Relaxed structures: RhCu3Al6

In RhCu3Al6, one Al atom in 18 (site 1 of 6) was replaced by Ga, In or Sn. All runs used one cell of 30 atoms, in which the atoms and the lattice relaxed.

RhCu3Al6 (P3m1), relaxed in r2SCAN+SOC:
{"group": "P3m1", "cell": {"a": 4.137, "c": 9.978}, "sites": [["Al", "1a", 0, 0, 0.2488], ["Al", "1a", 0, 0, 0.7502], ["Al", "1b", "1/3", "2/3", 0.1042], ["Al", "1b", "1/3", "2/3", 0.6045], ["Al", "1c", "2/3", "1/3", 0.4252], ["Al", "1c", "2/3", "1/3", 0.9463], ["Cu", "1a", 0, 0, 0.5034], ["Cu", "1b", "1/3", "2/3", 0.3545], ["Cu", "1b", "1/3", "2/3", 0.8484], ["Rh", "1a", 0, 0, 0.9997]]}

RhCu3Al6 (P3m1), relaxed in HISS:
{"group": "P3m1", "cell": {"a": 4.143, "c": 9.972}, "sites": [["Al", "1a", 0, 0, 0.2461], ["Al", "1a", 0, 0, 0.7505], ["Al", "1b", "1/3", "2/3", 0.1034], ["Al", "1b", "1/3", "2/3", 0.6047], ["Al", "1c", "2/3", "1/3", 0.424], ["Al", "1c", "2/3", "1/3", 0.9514], ["Cu", "1a", 0, 0, 0.5013], ["Cu", "1b", "1/3", "2/3", 0.3556], ["Cu", "1b", "1/3", "2/3", 0.8498], ["Rh", "1a", 0, 0, 0.9984]]}

Ga substituting for Al (site 1 of 6) in RhCu3Al6 (P3m1), 1 in 18, relaxed in r2SCAN:
{"group": "P31m", "cell": {"a": 7.167, "c": 9.976}, "sites": [["Al", "1a", 0, 0, 0.2481], ["Al", "2b", "1/3", "2/3", 0.2492], ["Al", "2b", "1/3", "2/3", 0.7503], ["Al", "3c", 0, 0.3338, 0.9472], ["Al", "3c", 0, 0.334, 0.4244], ["Al", "3c", 0, 0.6664, 0.6049], ["Al", "3c", 0, 0.6669, 0.1044], ["Cu", "1a", 0, 0, 0.5016], ["Cu", "2b", "1/3", "2/3", 0.5038], ["Cu", "3c", 0, 0.6658, 0.8488], ["Cu", "3c", 0, 0.6674, 0.3548], ["Ga", "1a", 0, 0, 0.7466], ["Rh", "1a", 0, 0, 0.9991], ["Rh", "2b", "1/3", "2/3", 0.0001]]}

Ga substituting for Al (site 1 of 6) in RhCu3Al6 (P3m1), 1 in 18, relaxed in PBEsol:
{"group": "P31m", "cell": {"a": 7.155, "c": 9.957}, "sites": [["Al", "1a", 0, 0, 0.2479], ["Al", "2b", "1/3", "2/3", 0.2489], ["Al", "2b", "1/3", "2/3", 0.7499], ["Al", "3c", 0, 0.3337, 0.9462], ["Al", "3c", 0, 0.334, 0.4244], ["Al", "3c", 0, 0.6666, 0.6054], ["Al", "3c", 0, 0.6669, 0.1049], ["Cu", "1a", 0, 0, 0.501], ["Cu", "2b", "1/3", "2/3", 0.5029], ["Cu", "3c", 0, 0.6659, 0.8496], ["Cu", "3c", 0, 0.6675, 0.3556], ["Ga", "1a", 0, 0, 0.7464], ["Rh", "1a", 0, 0, 0.9988], ["Rh", "2b", "1/3", "2/3", 0.9998]]}

Ga substituting for Al (site 1 of 6) in RhCu3Al6 (P3m1), 1 in 18, relaxed in r2SCAN+SOC:
{"group": "P31m", "cell": {"a": 7.167, "c": 9.974}, "sites": [["Al", "1a", 0, 0, 0.248], ["Al", "2b", "1/3", "2/3", 0.2491], ["Al", "2b", "1/3", "2/3", 0.7504], ["Al", "3c", 0, 0.3338, 0.9473], ["Al", "3c", 0, 0.334, 0.4244], ["Al", "3c", 0, 0.6664, 0.605], ["Al", "3c", 0, 0.6669, 0.1043], ["Cu", "1a", 0, 0, 0.5015], ["Cu", "2b", "1/3", "2/3", 0.5037], ["Cu", "3c", 0, 0.6658, 0.8488], ["Cu", "3c", 0, 0.6674, 0.3548], ["Ga", "1a", 0, 0, 0.7467], ["Rh", "1a", 0, 0, 0.9991], ["Rh", "2b", "1/3", "2/3", 0.0001]]}

Ga substituting for Al (site 1 of 6) in RhCu3Al6 (P3m1), 1 in 18, relaxed in HSE06:
{"group": "P31m", "cell": {"a": 7.198, "c": 10.006}, "sites": [["Al", "1a", 0, 0, 0.2458], ["Al", "2b", "1/3", "2/3", 0.2466], ["Al", "2b", "1/3", "2/3", 0.7506], ["Al", "3c", 0, 0.3336, 0.952], ["Al", "3c", 0, 0.334, 0.4231], ["Al", "3c", 0, 0.6662, 0.6051], ["Al", "3c", 0, 0.6668, 0.1038], ["Cu", "1a", 0, 0, 0.5], ["Cu", "2b", "1/3", "2/3", 0.5021], ["Cu", "3c", 0, 0.6657, 0.8499], ["Cu", "3c", 0, 0.6673, 0.3553], ["Ga", "1a", 0, 0, 0.747], ["Rh", "1a", 0, 0, 0.9986], ["Rh", "2b", "1/3", "2/3", 0.9989]]}

Ga substituting for Al (site 1 of 6) in RhCu3Al6 (P3m1), 1 in 18, relaxed in HISS:
{"group": "P31m", "cell": {"a": 7.178, "c": 9.969}, "sites": [["Al", "1a", 0, 0, 0.2456], ["Al", "2b", "1/3", "2/3", 0.2464], ["Al", "2b", "1/3", "2/3", 0.7507], ["Al", "3c", 0, 0.3337, 0.9523], ["Al", "3c", 0, 0.3339, 0.4229], ["Al", "3c", 0, 0.6665, 0.6052], ["Al", "3c", 0, 0.6668, 0.1036], ["Cu", "1a", 0, 0, 0.4999], ["Cu", "2b", "1/3", "2/3", 0.5016], ["Cu", "3c", 0, 0.666, 0.8501], ["Cu", "3c", 0, 0.6673, 0.3559], ["Ga", "1a", 0, 0, 0.7471], ["Rh", "1a", 0, 0, 0.9982], ["Rh", "2b", "1/3", "2/3", 0.9987]]}

In substituting for Al (site 1 of 6) in RhCu3Al6 (P3m1), 1 in 18, relaxed in r2SCAN:
{"group": "P31m", "cell": {"a": 7.193, "c": 10.054}, "sites": [["Al", "1a", 0, 0, 0.2471], ["Al", "2b", "1/3", "2/3", 0.249], ["Al", "2b", "1/3", "2/3", 0.7515], ["Al", "3c", 0, 0.3323, 0.9521], ["Al", "3c", 0, 0.3344, 0.4229], ["Al", "3c", 0, 0.6553, 0.6027], ["Al", "3c", 0, 0.6654, 0.105], ["Cu", "1a", 0, 0, 0.4902], ["Cu", "2b", "1/3", "2/3", 0.5035], ["Cu", "3c", 0, 0.658, 0.8506], ["Cu", "3c", 0, 0.667, 0.354], ["In", "1a", 0, 0, 0.742], ["Rh", "1a", 0, 0, 0.005], ["Rh", "2b", "1/3", "2/3", 0.0008]]}

In substituting for Al (site 1 of 6) in RhCu3Al6 (P3m1), 1 in 18, relaxed in PBEsol:
{"group": "P31m", "cell": {"a": 7.18, "c": 10.033}, "sites": [["Al", "1a", 0, 0, 0.2469], ["Al", "2b", "1/3", "2/3", 0.2488], ["Al", "2b", "1/3", "2/3", 0.7512], ["Al", "3c", 0, 0.3321, 0.9509], ["Al", "3c", 0, 0.3343, 0.4228], ["Al", "3c", 0, 0.6556, 0.6034], ["Al", "3c", 0, 0.6654, 0.1055], ["Cu", "1a", 0, 0, 0.4897], ["Cu", "2b", "1/3", "2/3", 0.5027], ["Cu", "3c", 0, 0.6583, 0.8513], ["Cu", "3c", 0, 0.667, 0.355], ["In", "1a", 0, 0, 0.7416], ["Rh", "1a", 0, 0, 0.0047], ["Rh", "2b", "1/3", "2/3", 0.0005]]}

In substituting for Al (site 1 of 6) in RhCu3Al6 (P3m1), 1 in 18, relaxed in r2SCAN+SOC:
{"group": "P31m", "cell": {"a": 7.194, "c": 10.052}, "sites": [["Al", "1a", 0, 0, 0.2471], ["Al", "2b", "1/3", "2/3", 0.2489], ["Al", "2b", "1/3", "2/3", 0.7516], ["Al", "3c", 0, 0.3323, 0.9521], ["Al", "3c", 0, 0.3344, 0.4229], ["Al", "3c", 0, 0.6554, 0.6028], ["Al", "3c", 0, 0.6655, 0.1049], ["Cu", "1a", 0, 0, 0.4903], ["Cu", "2b", "1/3", "2/3", 0.5034], ["Cu", "3c", 0, 0.658, 0.8505], ["Cu", "3c", 0, 0.667, 0.3541], ["In", "1a", 0, 0, 0.7421], ["Rh", "1a", 0, 0, 0.005], ["Rh", "2b", "1/3", "2/3", 0.0007]]}

In substituting for Al (site 1 of 6) in RhCu3Al6 (P3m1), 1 in 18, relaxed in HSE06:
{"group": "P31m", "cell": {"a": 7.222, "c": 10.081}, "sites": [["Al", "1a", 0, 0, 0.2453], ["Al", "2b", "1/3", "2/3", 0.2464], ["Al", "2b", "1/3", "2/3", 0.7518], ["Al", "3c", 0, 0.3322, 0.9567], ["Al", "3c", 0, 0.3342, 0.4215], ["Al", "3c", 0, 0.655, 0.603], ["Al", "3c", 0, 0.6655, 0.1044], ["Cu", "1a", 0, 0, 0.4891], ["Cu", "2b", "1/3", "2/3", 0.5017], ["Cu", "3c", 0, 0.6582, 0.8516], ["Cu", "3c", 0, 0.6667, 0.3546], ["In", "1a", 0, 0, 0.7421], ["Rh", "1a", 0, 0, 0.0046], ["Rh", "2b", "1/3", "2/3", 0.9996]]}

In substituting for Al (site 1 of 6) in RhCu3Al6 (P3m1), 1 in 18, relaxed in HISS:
{"group": "P31m", "cell": {"a": 7.202, "c": 10.05}, "sites": [["Al", "1a", 0, 0, 0.2451], ["Al", "2b", "1/3", "2/3", 0.246], ["Al", "2b", "1/3", "2/3", 0.752], ["Al", "3c", 0, 0.3323, 0.9568], ["Al", "3c", 0, 0.3341, 0.4214], ["Al", "3c", 0, 0.6554, 0.603], ["Al", "3c", 0, 0.6654, 0.1042], ["Cu", "1a", 0, 0, 0.4891], ["Cu", "2b", "1/3", "2/3", 0.5011], ["Cu", "3c", 0, 0.6588, 0.8519], ["Cu", "3c", 0, 0.6666, 0.3553], ["In", "1a", 0, 0, 0.7422], ["Rh", "1a", 0, 0, 0.0045], ["Rh", "2b", "1/3", "2/3", 0.9994]]}

Sn substituting for Al (site 1 of 6) in RhCu3Al6 (P3m1), 1 in 18, relaxed in r2SCAN:
{"group": "P31m", "cell": {"a": 7.21, "c": 10.027}, "sites": [["Al", "1a", 0, 0, 0.2461], ["Al", "2b", "1/3", "2/3", 0.2487], ["Al", "2b", "1/3", "2/3", 0.7519], ["Al", "3c", 0, 0.3342, 0.955], ["Al", "3c", 0, 0.3349, 0.4203], ["Al", "3c", 0, 0.6516, 0.6035], ["Al", "3c", 0, 0.6657, 0.105], ["Cu", "1a", 0, 0, 0.4898], ["Cu", "2b", "1/3", "2/3", 0.5036], ["Cu", "3c", 0, 0.6594, 0.8502], ["Cu", "3c", 0, 0.6682, 0.3544], ["Rh", "1a", 0, 0, 0.003], ["Rh", "2b", "1/3", "2/3", 0.0008], ["Sn", "1a", 0, 0, 0.7415]]}

Sn substituting for Al (site 1 of 6) in RhCu3Al6 (P3m1), 1 in 18, relaxed in PBEsol:
{"group": "P31m", "cell": {"a": 7.198, "c": 10.008}, "sites": [["Al", "1a", 0, 0, 0.2458], ["Al", "2b", "1/3", "2/3", 0.2485], ["Al", "2b", "1/3", "2/3", 0.7517], ["Al", "3c", 0, 0.334, 0.9539], ["Al", "3c", 0, 0.3347, 0.4203], ["Al", "3c", 0, 0.6512, 0.6041], ["Al", "3c", 0, 0.6656, 0.1055], ["Cu", "1a", 0, 0, 0.4891], ["Cu", "2b", "1/3", "2/3", 0.5026], ["Cu", "3c", 0, 0.6596, 0.8509], ["Cu", "3c", 0, 0.6682, 0.3553], ["Rh", "1a", 0, 0, 0.0027], ["Rh", "2b", "1/3", "2/3", 0.0006], ["Sn", "1a", 0, 0, 0.741]]}

Sn substituting for Al (site 1 of 6) in RhCu3Al6 (P3m1), 1 in 18, relaxed in r2SCAN+SOC:
{"group": "P31m", "cell": {"a": 7.21, "c": 10.026}, "sites": [["Al", "1a", 0, 0, 0.2461], ["Al", "2b", "1/3", "2/3", 0.2487], ["Al", "2b", "1/3", "2/3", 0.7519], ["Al", "3c", 0, 0.3342, 0.9552], ["Al", "3c", 0, 0.3349, 0.4203], ["Al", "3c", 0, 0.6516, 0.6035], ["Al", "3c", 0, 0.6656, 0.105], ["Cu", "1a", 0, 0, 0.4898], ["Cu", "2b", "1/3", "2/3", 0.5036], ["Cu", "3c", 0, 0.6594, 0.8502], ["Cu", "3c", 0, 0.6682, 0.3544], ["Rh", "1a", 0, 0, 0.0029], ["Rh", "2b", "1/3", "2/3", 0.0008], ["Sn", "1a", 0, 0, 0.7414]]}

Sn substituting for Al (site 1 of 6) in RhCu3Al6 (P3m1), 1 in 18, relaxed in HSE06:
{"group": "P31m", "cell": {"a": 7.24, "c": 10.049}, "sites": [["Al", "1a", 0, 0, 0.2439], ["Al", "2b", "1/3", "2/3", 0.2461], ["Al", "2b", "1/3", "2/3", 0.7523], ["Al", "3c", 0, 0.3342, 0.9592], ["Al", "3c", 0, 0.3347, 0.4185], ["Al", "3c", 0, 0.6515, 0.6043], ["Al", "3c", 0, 0.6657, 0.1044], ["Cu", "1a", 0, 0, 0.4886], ["Cu", "2b", "1/3", "2/3", 0.5018], ["Cu", "3c", 0, 0.6597, 0.8514], ["Cu", "3c", 0, 0.668, 0.3553], ["Rh", "1a", 0, 0, 0.0021], ["Rh", "2b", "1/3", "2/3", 0.9999], ["Sn", "1a", 0, 0, 0.7414]]}

Sn substituting for Al (site 1 of 6) in RhCu3Al6 (P3m1), 1 in 18, relaxed in HISS:
{"group": "P31m", "cell": {"a": 7.219, "c": 10.017}, "sites": [["Al", "1a", 0, 0, 0.2439], ["Al", "2b", "1/3", "2/3", 0.2458], ["Al", "2b", "1/3", "2/3", 0.7524], ["Al", "3c", 0, 0.3344, 0.9594], ["Al", "3c", 0, 0.3346, 0.4182], ["Al", "3c", 0, 0.6522, 0.6043], ["Al", "3c", 0, 0.6657, 0.1042], ["Cu", "1a", 0, 0, 0.4889], ["Cu", "2b", "1/3", "2/3", 0.5014], ["Cu", "3c", 0, 0.6603, 0.8516], ["Cu", "3c", 0, 0.6679, 0.3559], ["Rh", "1a", 0, 0, 0.0019], ["Rh", "2b", "1/3", "2/3", 0.9996], ["Sn", "1a", 0, 0, 0.7417]]}
